Relaxed point defects in HfLu2CaSe6 (Cmcm)

Each is one defect in a periodic cell, named by the atoms that it adds and removes. Nearby atoms may have rearranged, and its site needn't be the most stable one. Unless it was free, the lattice is the bulk crystal's, which may come from another functional.

One Se vacancy (Ca6Hf6Lu12Se35), relaxed in r2SCAN:
59
Lattice="5.9354 10.1436 0 5.9354 -10.1436 0 11.8709 0 -14.0659" pbc="T T T"
Lu 15.833 -6.762 -14.063
Lu 21.713 -3.4 -14.057
Hf 11.869 0.014 -14.054
Lu 19.789 -0.008 -14.06
Hf 17.8 3.373 -14.061
Lu 13.841 -3.38 -14.048
Lu 15.829 -0.006 -14.048
Se 15.98 -4.456 -12.508
Se 17.845 -1.247 -12.493
Se 13.766 -1.081 -12.491
Se 11.883 2.227 -12.486
Se 15.886 2.324 -12.498
Se 19.698 2.299 -12.501
Se 17.769 5.578 -12.487
Se 15.897 9.043 -12.488
Ca 17.809 1.091 -10.558
Ca 11.882 4.474 -10.553
Ca 11.869 -2.284 -10.547
Se 13.769 -7.843 -8.596
Se 11.878 -4.568 -8.606
Se 15.919 -4.465 -8.609
Se 17.814 -1.18 -8.609
Se 9.983 -1.074 -8.595
Se 13.77 -1.079 -8.598
Se 11.876 2.197 -8.61
Se 15.924 2.301 -8.6
Se 13.778 5.687 -8.644
Lu 13.857 3.386 -7.051
Hf 11.879 -6.76 -7.033
Lu 9.901 -3.378 -7.043
Lu 13.854 -3.381 -7.04
Lu 7.917 0.003 -7.033
Hf 11.879 0.003 -7.036
Lu 15.836 0.002 -7.037
Lu 9.901 3.384 -7.038
Hf 11.877 6.764 -7.048
Se 9.98 -5.675 -5.479
Se 7.834 -2.306 -5.483
Se 11.878 -2.194 -5.469
Se 9.985 1.085 -5.473
Se 13.773 1.09 -5.479
Se 5.94 1.187 -5.462
Se 7.836 4.466 -5.471
Se 11.887 4.571 -5.483
Se 9.986 7.84 -5.486
Ca 11.876 -4.461 -3.51
Ca 5.93 -1.097 -3.515
Ca 11.88 2.28 -3.515
Se 5.901 -5.585 -1.611
Se 4.033 -2.3 -1.572
Se 7.841 -2.291 -1.577
Se 9.981 1.079 -1.551
Se 5.929 1.178 -1.552
Se 4.045 4.461 -1.559
Se 7.827 -9.026 -1.519
Se 11.839 -2.206 -1.532
Se 7.824 4.469 -1.543
Hf 5.955 -3.399 -0.055
Lu 7.893 -6.675 -0.011
